Relaxed crystal structures

AlF3 (Fd-3m), relaxed in r2SCAN+rVV10:
{"group": "Fd-3m", "origin": 2, "cell": {"a": 9.611}, "sites": [["Al", "16c", 0, 0, 0], ["F", "48f", 0.3123, 0.125, 0.125]]}

AlF3 (I4132), relaxed in r2SCAN+rVV10:
{"group": "I4_132", "cell": {"a": 7.88}, "sites": [["Al", "8a", 0.125, 0.125, 0.125], ["F", "24g", 0.125, 0.1042, 0.3542]]}
